Relaxed point defects in Al5PSi18C20N4 (Pm)

Each is one defect in a periodic cell, named by the atoms that it adds and removes. Nearby atoms may have rearranged, and its site needn't be the most stable one. Unless it was free, the lattice is the bulk crystal's, which may come from another functional.

Al in place of one N atom (Al21C80N15P4Si72, charge -1, atomic moments summing to 0.4 μB), relaxed in r2SCAN:
192
Lattice="10.667 -6.17 -0.0006 10.667 6.17 -0.0006 -0.0088 0 15.1339" pbc="T T T"
C 10.607 -3.084 1.71
C 5.336 -3.083 1.809
C 13.368 -1.489 1.8
C 2.7 1.494 1.804
C 5.333 3.087 1.804
C 10.666 3.086 1.814
C 8.007 -4.631 1.875
C 2.675 -1.544 1.867
C 8.008 -1.537 1.876
C 8.004 1.54 1.883
C 13.343 1.548 1.866
C 8.004 4.632 1.883
C 0.009 -0.002 1.962
C 5.344 -0.001 1.958
C 10.677 0.004 1.959
C 16.011 0.005 1.955
Si 12.427 -3.081 2.219
Si 9.791 -4.649 2.488
Si 7.133 -3.084 2.467
Si 4.448 -1.519 2.482
Si 9.793 -1.521 2.486
Si 15.115 -1.521 2.477
Si 1.773 -0.005 2.499
Si 7.102 -0.005 2.494
Si 12.442 0.009 2.495
Si 17.769 0.007 2.493
Si 4.446 1.526 2.48
Si 9.782 1.521 2.486
Si 15.116 1.522 2.48
Si 7.124 3.086 2.468
Si 12.467 3.086 2.46
Si 9.782 4.649 2.486
N 7.108 -3.084 4.243
N 7.109 3.084 4.249
N 12.44 3.085 4.235
N 9.699 -4.673 4.267
N 4.451 -1.559 4.26
N 9.715 -1.504 4.267
N 15.202 -1.525 4.255
N 1.798 -0.165 4.267
N 7.125 -0.003 4.276
N 17.791 0.004 4.275
N 12.467 0.163 4.264
N 4.526 1.534 4.259
N 9.769 1.573 4.268
N 15.118 1.562 4.259
N 9.768 4.595 4.269
Al 12.38 -3.095 4.393
Al 8.918 -3.087 4.983
Al 6.224 -1.547 4.974
Al 16.933 -1.522 4.982
Al 3.552 0.023 4.973
Al 8.865 0.024 4.988
Al 14.221 -0.022 4.971
Al 19.528 -0.028 4.989
Al 6.262 1.523 4.983
Al 16.892 1.548 4.973
Al 11.549 1.611 4.984
Al 8.874 3.083 4.992
Al 14.221 3.086 4.973
Al 11.548 4.558 4.985
Al 11.429 -4.982 5.127
Al 14.519 -3.074 5.148
Al 11.446 -1.192 5.128
C 8.886 -3.086 6.946
C 6.221 -1.543 6.938
C 3.555 0.002 6.94
C 14.223 -0.003 6.938
C 16.888 1.542 6.937
C 14.215 3.084 6.938
C 16.892 -1.548 6.95
C 8.888 0.007 6.954
C 19.554 -0.01 6.955
C 6.225 1.546 6.951
C 11.546 1.548 6.952
C 8.882 3.083 6.954
C 11.546 4.619 6.954
C 11.524 -4.678 7.062
C 14.263 -3.086 7.07
C 11.527 -1.497 7.06
Si 5.33 -3.086 7.543
Si 2.663 -1.541 7.548
Si 7.998 -1.542 7.549
Si 5.331 -0.001 7.547
Si 15.999 -0.001 7.546
Si 13.33 1.539 7.547
Si 18.665 1.539 7.548
Si 10.659 -3.088 7.565
Si 13.331 -1.535 7.571
Si 10.649 0.024 7.609
Si 2.662 1.533 7.571
Si 7.996 1.541 7.561
Si 5.357 3.083 7.61
Si 10.659 3.083 7.563
Si 7.996 4.626 7.561
Si 10.648 6.141 7.61
C 5.329 -3.086 9.461
C 10.659 -3.086 9.479
C 2.661 -1.54 9.462
C 7.998 -1.537 9.462
C 13.331 -1.535 9.479
C 5.334 0.001 9.459
C 10.654 0.02 9.499
C 16.001 -0.003 9.458
C 2.664 1.533 9.48
C 7.996 1.54 9.468
C 13.328 1.538 9.461
C 18.665 1.535 9.461
C 5.35 3.084 9.504
C 10.659 3.083 9.472
C 7.996 4.627 9.469
C 10.653 6.146 9.501
Si 11.549 -4.636 10.071
Si 8.879 -3.086 10.062
Si 14.216 -3.086 10.065
Si 6.22 -1.541 10.066
Si 11.55 -1.536 10.071
Si 16.893 -1.539 10.081
Si 3.56 -0.002 10.075
Si 8.886 0.006 10.084
Si 14.228 0 10.074
Si 19.553 -0.008 10.084
Si 6.226 1.537 10.082
Si 11.551 1.547 10.082
Si 16.887 1.539 10.066
Si 8.878 3.084 10.07
Si 14.212 3.084 10.059
Si 11.551 4.62 10.083
C 11.551 -4.634 11.971
C 8.869 -3.085 11.955
C 14.207 -3.085 11.957
C 6.22 -1.54 11.973
C 11.551 -1.536 11.971
C 16.892 -1.536 11.978
C 3.571 -0.002 11.98
C 8.894 0.005 11.983
C 14.238 0.002 11.979
C 19.561 -0.005 11.983
C 6.225 1.536 11.979
C 11.554 1.546 11.978
C 16.887 1.539 11.973
C 8.873 3.085 11.966
C 14.207 3.085 11.958
C 11.554 4.623 11.979
Si 9.771 -4.618 12.569
Si 7.094 -3.085 12.571
Si 12.425 -3.085 12.563
Si 4.443 -1.559 12.582
Si 9.771 -1.552 12.568
Si 15.113 -1.561 12.574
Si 1.791 -0.004 12.585
Si 7.125 -0.001 12.601
Si 12.458 0.005 12.584
Si 17.792 0.001 12.6
Si 4.446 1.561 12.575
Si 9.776 1.559 12.587
Si 15.11 1.559 12.581
Si 7.095 3.085 12.577
Si 12.429 3.085 12.579
Si 9.776 4.611 12.587
C 1.875 -0.012 14.438
C 12.542 0.014 14.436
C 9.753 -4.529 14.452
C 7.023 -3.085 14.506
C 12.351 -3.084 14.49
C 4.434 -1.654 14.481
C 15.11 -1.654 14.461
C 9.753 -1.64 14.451
C 7.211 0.002 14.463
C 17.878 -0.001 14.462
C 4.443 1.655 14.463
C 9.765 1.653 14.488
C 15.101 1.655 14.479
C 7.027 3.085 14.511
C 12.357 3.085 14.509
C 9.765 4.517 14.488
P 10.592 -3.084 15.03
Si 7.995 -4.629 15.106
P 15.962 -3.084 15.071
Si 2.665 -1.543 15.105
Si 7.996 -1.54 15.106
Si 13.342 -1.517 15.069
Al 0.023 0.006 15.113
Al 5.352 0.002 15.116
Al 10.691 -0.004 15.111
Al 16.019 0 15.114
Si 2.674 1.52 15.071
Si 7.996 1.541 15.111
Si 13.332 1.544 15.103
P 10.63 3.085 15.084
P 15.964 3.086 15.081
Si 7.996 4.629 15.111

Al in place of one N atom (Al21C80N15P4Si72, charge -3, atomic moments summing to 0.3 μB), loosely relaxed in r2SCAN:
192
Lattice="10.667 -6.17 -0.0006 10.667 6.17 -0.0006 -0.0088 0 15.1339" pbc="T T T"
Al 0.06 0.02 0.007
Al 5.361 0.029 0.016
C 16.206 -2.748 1.693
C 13.251 -4.64 1.822
C 5.337 -3.065 1.807
C 10.692 -3.05 1.822
C 18.779 -1.411 1.811
C 8.019 1.578 1.847
C 10.672 3.101 1.808
C 8.034 -4.571 1.878
C 8.018 -1.499 1.883
C 13.358 -1.517 1.854
C 5.366 -0.076 1.948
C 16.051 0.138 1.919
C 13.344 1.55 1.879
C 13.321 4.613 1.868
C 10.704 -6.145 1.981
C 10.685 0.019 1.968
Si 15.147 -1.358 2.348
Si 7.28 3.222 2.308
Si 9.811 -4.622 2.491
Si 12.508 -3.094 2.479
Si 7.128 -3.037 2.474
Si 4.421 -1.526 2.52
Si 9.786 -1.504 2.496
Si 7.09 0.04 2.522
Si 12.45 0.005 2.496
Si 17.806 0.068 2.476
Si 9.778 1.538 2.482
Si 15.122 1.581 2.491
Si 12.46 3.09 2.472
Si 9.824 4.692 2.488
Si 1.805 -0.005 2.555
Si 4.138 1.051 2.838
Al 5.268 2.844 3.624
N 15.192 -1.536 4.145
N 7.119 3.245 4.079
N 7.093 -3.053 4.249
N 9.779 -4.585 4.27
N 12.414 -3.087 4.259
N 4.415 -1.742 4.26
N 9.792 -1.554 4.275
N 1.689 -0.067 4.328
N 7.183 -0.015 4.283
N 12.468 -0.02 4.278
N 17.82 0.059 4.266
N 15.104 1.517 4.27
N 9.765 1.564 4.261
N 12.399 3.05 4.251
N 9.751 4.597 4.264
Al 3.603 -0.05 4.943
Al 8.819 3.072 4.946
Al 11.569 -4.663 4.992
Al 8.873 -3.067 4.978
Al 11.565 -1.562 4.985
Al 6.143 -1.495 4.981
Al 16.938 -1.461 5.007
Al 14.249 -0.06 4.954
Al 8.897 0.002 4.983
Al 19.591 0.016 4.969
Al 11.537 1.517 4.978
Al 16.885 1.58 4.97
Al 14.183 3.019 4.994
Al 11.52 4.595 5
Al 14.156 -3.358 5.147
Al 5.896 1.178 5.204
C 8.876 -3.092 6.948
C 14.22 -0.03 6.933
C 19.55 -0.01 6.938
C 11.544 1.522 6.944
C 16.88 1.532 6.939
C 8.857 3.067 6.931
C 11.539 -4.638 6.962
C 6.21 -1.568 6.962
C 11.545 -1.555 6.954
C 16.883 -1.551 6.951
C 3.512 -0.043 7.001
C 8.884 -0.015 6.952
C 14.198 3.057 6.96
C 11.53 4.595 6.961
C 14.177 -3.09 7.066
C 6.235 1.506 7.086
Si 10.654 -0.017 7.548
Si 15.993 -0.01 7.545
Si 13.323 1.516 7.545
Si 18.657 1.533 7.543
Si 10.641 3.063 7.54
Si 15.985 3.071 7.547
Si 7.991 4.617 7.548
Si 10.66 6.154 7.546
Si 10.656 -3.099 7.553
Si 7.98 -1.553 7.553
Si 13.313 -1.553 7.579
Si 5.3 -0.036 7.575
Si 2.642 1.503 7.588
Si 7.991 1.519 7.576
Si 5.321 3.06 7.55
Si 13.307 4.605 7.565
C 10.657 -3.09 9.474
C 15.992 -3.085 9.48
C 7.99 -1.544 9.472
C 13.318 -1.534 9.488
C 5.317 -0.019 9.493
C 10.66 -0.008 9.461
C 15.993 -0.004 9.458
C 2.653 1.524 9.5
C 8.007 1.531 9.489
C 13.323 1.526 9.46
C 18.66 1.534 9.461
C 10.652 3.071 9.459
C 15.984 3.075 9.467
C 7.995 4.624 9.463
C 13.317 4.609 9.481
C 10.662 6.16 9.461
Si 11.547 -4.638 10.079
Si 8.875 -3.087 10.068
Si 14.208 -3.09 10.071
Si 6.21 -1.549 10.078
Si 11.545 -1.541 10.079
Si 16.882 -1.546 10.069
Si 3.55 -0.016 10.093
Si 8.892 -0.006 10.083
Si 14.221 -0.002 10.078
Si 19.56 -0.005 10.067
Si 6.214 1.533 10.071
Si 11.547 1.533 10.064
Si 16.88 1.539 10.064
Si 8.88 3.078 10.069
Si 14.204 3.075 10.066
Si 11.547 4.615 10.068
C 11.552 -4.629 11.98
C 8.874 -3.083 11.968
C 14.208 -3.08 11.967
C 6.22 -1.537 11.981
C 11.55 -1.535 11.979
C 16.891 -1.531 11.971
C 3.572 0.005 11.996
C 8.904 0.002 11.988
C 14.237 0.011 11.98
C 19.574 0.006 11.975
C 6.22 1.544 11.978
C 11.554 1.543 11.966
C 16.888 1.548 11.968
C 8.881 3.094 11.959
C 14.207 3.088 11.96
C 11.556 4.633 11.966
Si 9.781 -4.607 12.593
Si 7.094 -3.077 12.58
Si 12.429 -3.08 12.578
Si 4.441 -1.552 12.598
Si 9.776 -1.553 12.596
Si 15.108 -1.55 12.582
Si 1.799 0 12.601
Si 7.125 0.007 12.6
Si 12.461 0.007 12.592
Si 17.798 0.012 12.582
Si 4.447 1.569 12.613
Si 9.78 1.565 12.583
Si 15.111 1.57 12.585
Si 7.101 3.09 12.57
Si 12.429 3.089 12.57
Si 9.788 4.619 12.578
C 1.891 0.004 14.447
C 17.896 0.032 14.436
C 9.778 -4.502 14.491
C 7.03 -3.066 14.51
C 12.361 -3.07 14.496
C 4.434 -1.638 14.486
C 9.769 -1.641 14.492
C 15.101 -1.62 14.463
C 7.214 0.016 14.455
C 12.547 0.016 14.453
C 4.447 1.69 14.509
C 9.779 1.666 14.477
C 15.101 1.676 14.476
C 7.055 3.109 14.482
C 12.363 3.091 14.498
C 9.796 4.538 14.467
Si 8.01 -4.599 15.113
Si 13.335 -4.617 15.122
P 5.3 -3.063 15.095
P 10.646 -3.069 15.097
P 16 -3.025 15.11
Si 2.664 -1.531 15.116
Si 7.997 -1.516 15.124
Si 13.335 -1.531 15.088
Si 18.697 -1.497 15.071
Al 10.693 0.014 15.121
Al 16.042 0.034 15.09
Si 8.004 1.557 15.088
Si 13.335 1.555 15.108
P 10.64 3.101 15.079

Al in place of one C atom (Al21C79N16P4Si72, charge -1), relaxed in r2SCAN:
192
Lattice="10.667 -6.17 -0.0006 10.667 6.17 -0.0006 -0.0088 0 15.1339" pbc="T T T"
C 5.33 -3.085 1.819
C 10.641 -3.084 1.774
C 13.334 -1.534 1.849
C 2.667 1.536 1.849
C 5.334 3.086 1.779
C 10.662 3.086 1.82
C 8.003 -4.627 1.886
C 2.668 -1.539 1.887
C 8.003 -1.542 1.886
C 18.668 -1.539 1.885
C 5.354 -0.028 1.92
C 16.021 0.03 1.919
C 8.001 1.54 1.886
C 13.335 1.54 1.886
C 0.004 0.001 1.97
C 10.671 0 1.969
Si 12.421 -3.085 2.387
Si 15.13 -1.488 2.405
Si 4.463 1.489 2.406
Si 9.777 -4.646 2.491
Si 7.123 -3.085 2.479
Si 4.448 -1.523 2.488
Si 9.777 -1.523 2.491
Si 1.768 0.004 2.503
Si 7.1 -0.004 2.5
Si 12.435 -0.003 2.503
Si 17.767 0.005 2.5
Si 9.777 1.521 2.495
Si 15.115 1.524 2.487
Si 7.12 3.086 2.473
Si 12.457 3.086 2.479
Si 9.777 4.65 2.495
N 12.35 -3.085 4.123
N 15.144 -1.506 4.148
N 4.477 1.507 4.148
N 7.09 3.085 4.249
N 9.775 -4.607 4.265
N 7.095 -3.085 4.252
N 4.443 -1.556 4.263
N 9.776 -1.563 4.266
N 1.796 0.009 4.283
N 7.122 0.001 4.277
N 12.463 -0.008 4.283
N 17.788 -0.001 4.276
N 9.775 1.561 4.271
N 15.11 1.556 4.263
N 12.429 3.085 4.252
N 9.775 4.609 4.271
Al 14.199 -3.085 4.61
Al 11.574 -4.613 4.996
Al 8.882 -3.085 4.994
Al 11.574 -1.558 4.997
Al 16.867 -1.551 4.993
Al 6.219 -1.538 4.99
Al 3.567 0.028 4.996
Al 8.895 -0.003 4.988
Al 14.233 -0.028 4.996
Al 19.562 0.004 4.988
Al 11.558 1.536 4.995
Al 16.885 1.537 4.989
Al 6.2 1.551 4.993
Al 8.874 3.085 4.998
Al 14.217 3.085 4.99
Al 11.558 4.635 4.994
Al 14.211 -3.083 6.84
C 6.224 -1.548 6.95
C 8.891 0 6.942
C 19.558 0.001 6.942
C 16.891 1.548 6.949
C 14.22 3.086 6.947
C 11.464 -4.67 6.958
C 8.879 -3.085 6.954
C 11.463 -1.498 6.959
C 16.973 -1.485 6.956
C 3.567 -0.099 6.955
C 14.234 0.099 6.956
C 6.306 1.485 6.956
C 11.553 1.549 6.955
C 8.892 3.086 6.958
C 11.553 4.622 6.955
Si 7.999 -4.63 7.552
Si 5.33 -3.085 7.552
Si 10.658 -3.085 7.565
Si 7.999 -1.54 7.552
Si 18.699 -1.516 7.558
Si 13.202 -1.315 7.633
Si 5.337 -0.006 7.563
Si 10.63 0.017 7.559
Si 16.004 0.006 7.563
Si 21.298 -0.016 7.558
Si 2.536 1.316 7.632
Si 8.032 1.517 7.559
Si 13.337 1.58 7.558
Si 5.589 3.085 7.623
Si 10.665 3.085 7.556
Si 13.337 4.591 7.558
C 5.329 -3.085 9.473
C 10.667 -3.085 9.483
C 7.999 -1.537 9.469
C 13.305 -1.491 9.532
C 5.332 0.003 9.476
C 10.658 0.008 9.472
C 15.999 -0.003 9.476
C 2.638 1.492 9.531
C 8.008 1.536 9.475
C 13.33 1.55 9.475
C 18.666 1.537 9.469
C 5.379 3.085 9.526
C 10.664 3.085 9.473
C 8.008 4.635 9.475
C 13.33 4.62 9.474
C 10.659 6.162 9.472
Si 14.212 -3.085 10.02
Si 11.54 -4.642 10.097
Si 8.882 -3.085 10.067
Si 6.22 -1.539 10.074
Si 11.54 -1.527 10.098
Si 16.904 -1.535 10.094
Si 3.558 -0.018 10.101
Si 8.894 0.001 10.083
Si 14.225 0.019 10.1
Si 19.562 0 10.083
Si 6.237 1.535 10.095
Si 11.553 1.544 10.075
Si 16.887 1.54 10.073
Si 8.884 3.085 10.068
Si 14.215 3.085 10.073
Si 11.553 4.627 10.075
C 14.206 -3.085 11.947
C 11.543 -4.633 11.996
C 8.87 -3.085 11.969
C 6.222 -1.54 11.984
C 11.543 -1.537 11.996
C 16.894 -1.531 11.994
C 3.573 -0.009 12.003
C 8.903 0 11.991
C 14.24 0.01 12.003
C 19.57 0 11.99
C 6.227 1.532 11.995
C 11.553 1.542 11.983
C 16.889 1.541 11.984
C 8.876 3.085 11.969
C 14.207 3.085 11.97
C 11.553 4.629 11.983
Si 9.77 -4.612 12.592
Si 7.094 -3.085 12.579
Si 12.427 -3.084 12.567
Si 4.444 -1.563 12.593
Si 9.77 -1.557 12.592
Si 15.109 -1.559 12.576
Si 1.792 -0.003 12.6
Si 7.131 -0.003 12.604
Si 12.459 0.004 12.599
Si 17.798 0.004 12.603
Si 4.442 1.56 12.577
Si 9.776 1.559 12.59
Si 15.111 1.564 12.593
Si 7.098 3.085 12.577
Si 12.428 3.086 12.58
Si 9.776 4.612 12.59
C 9.757 -4.519 14.486
C 7.021 -3.085 14.518
C 12.351 -3.085 14.501
C 4.429 -1.659 14.489
C 15.099 -1.652 14.476
C 9.757 -1.65 14.486
C 1.877 -0.005 14.462
C 7.221 -0.001 14.464
C 12.543 0.006 14.462
C 17.889 0.002 14.464
C 4.432 1.653 14.476
C 9.766 1.654 14.494
C 15.096 1.66 14.489
C 7.028 3.085 14.509
C 12.356 3.085 14.519
C 9.766 4.517 14.494
Si 7.993 -4.627 15.118
P 10.613 -3.084 15.069
P 15.966 -3.085 15.066
Si 2.662 -1.542 15.115
Si 7.994 -1.543 15.118
Si 13.326 -1.539 15.089
Al 0.02 0.002 15.122
Al 5.36 -0.009 15.091
Al 10.687 -0.001 15.122
Al 16.027 0.01 15.091
Si 2.658 1.54 15.09
Si 7.996 1.542 15.114
Si 13.328 1.543 15.115
P 10.628 3.085 15.092
P 15.961 3.085 15.092
Si 7.996 4.629 15.115

Si in place of one N atom (Al20C80N15P4Si73, charge +1), loosely relaxed in r2SCAN:
192
Lattice="10.667 -6.17 -0.0006 10.667 6.17 -0.0006 -0.0088 0 15.1339" pbc="T T T"
Al 0.061 0 0.008
C 13.42 -4.527 1.764
C 10.677 -3.078 1.828
C 16.023 -3.067 1.796
C 10.676 3.078 1.829
C 16.023 3.068 1.796
C 13.42 4.529 1.764
C 8.023 -4.639 1.889
C 8.006 -1.54 1.886
C 13.346 -1.53 1.872
C 5.341 0 1.947
C 8.006 1.541 1.885
C 13.346 1.531 1.872
C 8.022 4.64 1.89
Si 2.015 0.001 2.024
C 10.677 0 1.971
C 16.017 0 1.96
C 0.115 0 2.214
Si 7.129 -3.088 2.471
Si 12.464 -3.059 2.474
Si 4.483 -1.548 2.455
Si 9.776 -1.511 2.499
Si 15.119 -1.516 2.481
Si 7.101 0 2.497
Si 12.443 0 2.496
Si 17.773 0 2.512
Si 4.483 1.549 2.455
Si 9.776 1.511 2.499
Si 15.119 1.516 2.481
Si 7.129 3.088 2.471
Si 12.464 3.059 2.474
Si 9.773 -4.59 2.554
Si 9.773 4.59 2.554
Si 1.296 -0.001 4.035
N 7.04 -3.064 4.242
N 12.413 -2.975 4.245
N 4.42 -1.578 4.232
N 4.421 1.579 4.232
N 12.413 2.974 4.245
N 7.04 3.064 4.242
N 9.626 -4.511 4.306
N 15.102 -1.558 4.257
N 9.746 -1.541 4.279
N 7.093 0 4.279
N 12.459 -0.001 4.274
N 17.775 0 4.286
N 9.746 1.54 4.279
N 15.102 1.558 4.258
N 9.625 4.51 4.306
Al 3.611 0.001 4.925
Al 14.187 -3.069 4.98
Al 8.777 -3.016 5.021
Al 6.185 -1.538 4.982
Al 11.532 -1.478 4.989
Al 16.871 -1.541 4.983
Al 8.858 0 4.999
Al 14.228 0 4.979
Al 19.54 -0.001 5.01
Al 6.185 1.538 4.982
Al 11.532 1.476 4.989
Al 16.871 1.541 4.983
Al 8.777 3.015 5.021
Al 14.187 3.069 4.98
Al 11.372 -4.316 5.116
Al 11.371 4.313 5.117
C 14.196 -3.083 6.938
C 6.193 -1.541 6.941
C 11.529 -1.54 6.95
C 16.874 -1.545 6.942
C 3.5 0 6.902
C 14.209 0 6.938
C 6.193 1.541 6.94
C 11.529 1.54 6.95
C 16.874 1.545 6.943
C 14.196 3.083 6.939
C 11.511 -4.589 7.023
C 8.856 -3.07 6.974
C 8.864 0 6.955
C 19.542 0 6.959
C 8.856 3.07 6.974
C 11.511 4.59 7.023
Si 13.3 -4.617 7.549
Si 15.977 -3.082 7.547
Si 13.314 -1.537 7.549
Si 5.301 0 7.535
Si 15.986 0 7.548
Si 13.314 1.537 7.549
Si 15.977 3.081 7.547
Si 13.3 4.616 7.549
Si 10.628 -3.058 7.606
Si 7.969 -1.533 7.569
Si 18.647 -1.543 7.563
Si 10.641 0 7.561
Si 21.31 0 7.567
Si 7.969 1.533 7.568
Si 18.647 1.542 7.563
Si 10.628 3.058 7.606
C 5.312 0 9.45
C 10.646 -3.072 9.501
C 15.987 -3.083 9.46
C 2.655 -1.539 9.462
C 7.985 -1.537 9.475
C 13.319 -1.538 9.459
C 18.658 -1.54 9.474
C 10.653 -0.001 9.464
C 15.992 -0.001 9.457
C 21.324 0 9.475
C 2.655 1.538 9.462
C 7.985 1.536 9.474
C 13.319 1.537 9.459
C 18.658 1.539 9.474
C 10.646 3.071 9.501
C 15.987 3.082 9.46
Si 11.545 -4.629 10.073
Si 8.868 -3.084 10.083
Si 14.206 -3.082 10.055
Si 6.209 -1.542 10.062
Si 11.545 -1.532 10.077
Si 16.879 -1.539 10.069
Si 3.546 0 10.071
Si 8.885 0 10.081
Si 14.22 0 10.067
Si 19.554 0 10.083
Si 6.209 1.541 10.062
Si 11.545 1.531 10.077
Si 16.879 1.539 10.069
Si 8.868 3.083 10.082
Si 14.206 3.082 10.055
Si 11.545 4.628 10.073
C 11.559 -4.631 11.988
C 8.878 -3.09 11.984
C 14.208 -3.082 11.953
C 6.23 -1.539 11.964
C 11.555 -1.532 11.976
C 16.889 -1.538 11.976
C 3.573 0 11.988
C 8.908 0 11.99
C 14.237 0 11.978
C 19.573 0 11.997
C 6.23 1.539 11.964
C 11.555 1.531 11.976
C 16.889 1.538 11.976
C 8.878 3.089 11.984
C 14.208 3.082 11.953
C 11.559 4.631 11.988
Si 9.784 -4.618 12.597
Si 7.098 -3.088 12.574
Si 12.428 -3.072 12.559
Si 4.46 -1.565 12.558
Si 9.782 -1.558 12.59
Si 15.112 -1.556 12.575
Si 1.798 0 12.595
Si 7.134 0 12.59
Si 12.465 0 12.594
Si 17.795 0 12.599
Si 4.46 1.565 12.559
Si 9.782 1.558 12.59
Si 15.112 1.556 12.576
Si 7.098 3.088 12.573
Si 12.428 3.073 12.559
Si 9.784 4.618 12.597
C 4.475 -1.664 14.447
C 4.475 1.664 14.446
C 9.791 -4.531 14.528
C 7.043 -3.091 14.511
C 12.361 -3.066 14.487
C 9.776 -1.656 14.496
C 15.109 -1.649 14.479
C 1.923 0 14.508
C 7.23 0 14.459
C 12.555 0 14.459
C 17.894 0 14.467
C 15.109 1.649 14.479
C 9.776 1.656 14.496
C 7.043 3.091 14.511
C 12.361 3.066 14.487
C 9.791 4.531 14.528
Si 13.389 -4.559 15.028
Si 13.389 4.56 15.028
Si 8.006 -4.632 15.12
P 10.644 -3.079 15.094
P 15.985 -3.072 15.068
Si 8.006 -1.543 15.112
Si 13.342 -1.533 15.103
Al 5.371 0 15.092
Al 10.699 0 15.122
Al 16.032 0 15.114
Si 8.006 1.543 15.111
Si 13.342 1.533 15.103
P 10.644 3.079 15.094
P 15.985 3.072 15.068
Si 8.007 4.632 15.121

Si in place of one N atom (Al20C80N15P4Si73, charge +3), loosely relaxed in r2SCAN:
192
Lattice="10.667 -6.17 -0.0006 10.667 6.17 -0.0006 -0.0088 0 15.1339" pbc="T T T"
Si 1.853 -0.155 1.416
C 13.41 4.479 1.732
C 10.653 -3.073 1.838
C 5.32 3.072 1.829
C 10.675 3.073 1.811
C 16.013 3.059 1.802
C 13.337 -1.551 1.889
C 7.994 -1.543 1.892
C 7.998 1.535 1.89
C 13.343 1.507 1.872
C 18.676 1.525 1.886
C 8.022 4.629 1.897
C 5.327 -0.016 1.964
C 10.67 -0.001 1.975
C 16.013 -0.017 1.968
C 2.627 1.491 2
C 0.105 0.009 2.096
Si 12.464 3.034 2.449
Si 9.756 -4.588 2.534
Si 7.122 -3.091 2.477
Si 12.414 -3.035 2.529
Si 4.468 -1.558 2.464
Si 9.759 -1.5 2.511
Si 15.112 -1.526 2.507
Si 7.097 -0.003 2.508
Si 12.431 -0.005 2.51
Si 17.768 -0.007 2.519
Si 4.468 1.499 2.515
Si 9.771 1.513 2.497
Si 15.119 1.502 2.487
Si 7.126 3.076 2.487
Si 9.788 4.603 2.515
Si 1.526 0.404 3.552
N 7.048 -3.068 4.245
N 4.433 -1.587 4.241
N 12.442 3.063 4.222
N 9.635 -4.528 4.296
N 12.417 -2.91 4.288
N 15.108 -1.559 4.277
N 9.745 -1.525 4.287
N 7.097 0.014 4.286
N 12.458 0.046 4.283
N 17.785 -0.005 4.291
N 4.4 1.56 4.285
N 9.763 1.581 4.272
N 15.109 1.551 4.261
N 7.085 3.09 4.257
N 9.786 4.633 4.285
Al 8.783 -3.012 5.019
Al 14.191 -3.047 5.022
Al 6.212 -1.538 4.99
Al 16.878 -1.535 5.003
Al 11.525 -1.422 5.02
Al 3.675 -0.051 5.026
Al 8.868 0.03 5.003
Al 14.229 0.004 4.994
Al 19.537 0.03 5.02
Al 11.542 1.541 4.991
Al 16.878 1.539 4.991
Al 6.218 1.555 5.011
Al 8.854 3.083 5.015
Al 14.219 3.06 4.989
Al 11.523 4.474 5.042
Al 11.361 -4.285 5.09
C 6.203 -1.533 6.947
C 14.215 0.003 6.948
C 16.879 1.548 6.947
C 11.542 1.555 6.948
C 14.207 3.089 6.945
C 11.53 -4.598 6.987
C 8.869 -3.069 6.969
C 14.203 -3.079 6.967
C 11.536 -1.528 6.968
C 16.879 -1.54 6.956
C 3.528 0.004 6.954
C 8.874 0.014 6.955
C 19.549 0.009 6.964
C 6.204 1.551 6.961
C 8.872 3.095 6.964
C 11.553 4.643 6.963
Si 10.65 -6.153 7.563
Si 7.983 -4.62 7.566
Si 13.314 -4.613 7.562
Si 10.639 -3.054 7.598
Si 15.985 -3.075 7.567
Si 7.983 -1.526 7.565
Si 13.32 -1.53 7.566
Si 18.652 -1.531 7.568
Si 5.325 0.007 7.566
Si 10.647 0.013 7.566
Si 15.991 0.003 7.558
Si 7.984 1.547 7.568
Si 13.324 1.54 7.554
Si 10.646 3.081 7.568
Si 15.989 3.085 7.554
Si 13.328 4.624 7.567
C 10.653 -3.081 9.498
C 15.988 -3.084 9.478
C 7.99 -1.535 9.469
C 13.321 -1.54 9.474
C 18.656 -1.537 9.477
C -0.007 0 9.473
C 5.317 0 9.476
C 10.654 0 9.467
C 15.993 -0.001 9.466
C 2.655 1.538 9.476
C 7.986 1.541 9.477
C 13.323 1.535 9.461
C 18.659 1.541 9.474
C 10.657 3.088 9.48
C 15.991 3.083 9.465
C 13.324 4.628 9.475
Si 11.548 -4.633 10.075
Si 8.868 -3.082 10.073
Si 14.208 -3.082 10.068
Si 6.217 -1.545 10.064
Si 11.547 -1.536 10.08
Si 16.878 -1.538 10.077
Si 3.544 -0.001 10.079
Si 8.885 0.001 10.08
Si 14.222 -0.002 10.075
Si 19.551 0.001 10.078
Si 6.209 1.544 10.078
Si 11.548 1.531 10.064
Si 16.88 1.537 10.071
Si 8.868 3.086 10.069
Si 14.211 3.074 10.056
Si 11.547 4.632 10.07
C 11.552 -4.645 12.014
C 8.869 -3.087 11.974
C 14.202 -3.092 11.975
C 6.229 -1.546 11.964
C 11.548 -1.547 11.989
C 16.884 -1.545 11.986
C 3.557 -0.013 12.024
C 8.899 -0.007 11.991
C 14.233 -0.009 11.987
C 19.568 -0.005 11.997
C 6.213 1.53 11.992
C 11.544 1.518 11.965
C 16.887 1.532 11.98
C 8.866 3.074 11.974
C 14.205 3.071 11.955
C 11.548 4.617 12.002
Si 12.422 3.044 12.541
Si 9.76 -4.609 12.579
Si 7.092 -3.094 12.571
Si 12.427 -3.082 12.568
Si 4.467 -1.584 12.55
Si 9.771 -1.562 12.59
Si 15.109 -1.562 12.587
Si 1.78 -0.021 12.574
Si 7.127 -0.009 12.597
Si 12.46 -0.012 12.592
Si 17.787 -0.007 12.599
Si 9.772 1.546 12.582
Si 15.111 1.544 12.578
Si 4.441 1.557 12.58
Si 7.085 3.08 12.58
Si 9.759 4.597 12.576
C 4.494 -1.683 14.436
C 9.757 -4.505 14.506
C 7.037 -3.098 14.513
C 12.348 -3.086 14.533
C 9.765 -1.658 14.499
C 15.099 -1.665 14.497
C 7.216 -0.01 14.467
C 12.543 -0.024 14.461
C 17.889 -0.012 14.472
C 4.438 1.646 14.51
C 9.762 1.641 14.491
C 15.105 1.635 14.484
C 12.347 3.021 14.464
C 7.019 3.073 14.526
C 9.757 4.492 14.503
C 1.895 -0.05 14.627
Al 21.229 -0.002 15.021
Si 13.439 4.419 14.99
Si 13.365 -4.547 15.059
P 10.617 -3.073 15.107
P 15.97 -3.08 15.1
Si 7.995 -1.549 15.119
Si 13.339 -1.538 15.123
Al 5.369 -0.019 15.115
Al 10.688 -0.008 15.125
Al 16.027 -0.014 15.122
Si 7.993 1.53 15.118
Si 13.34 1.495 15.104
Si 18.647 1.537 15.119
P 10.63 3.055 15.08
P 15.992 3.05 15.073
Si 7.98 4.611 15.123
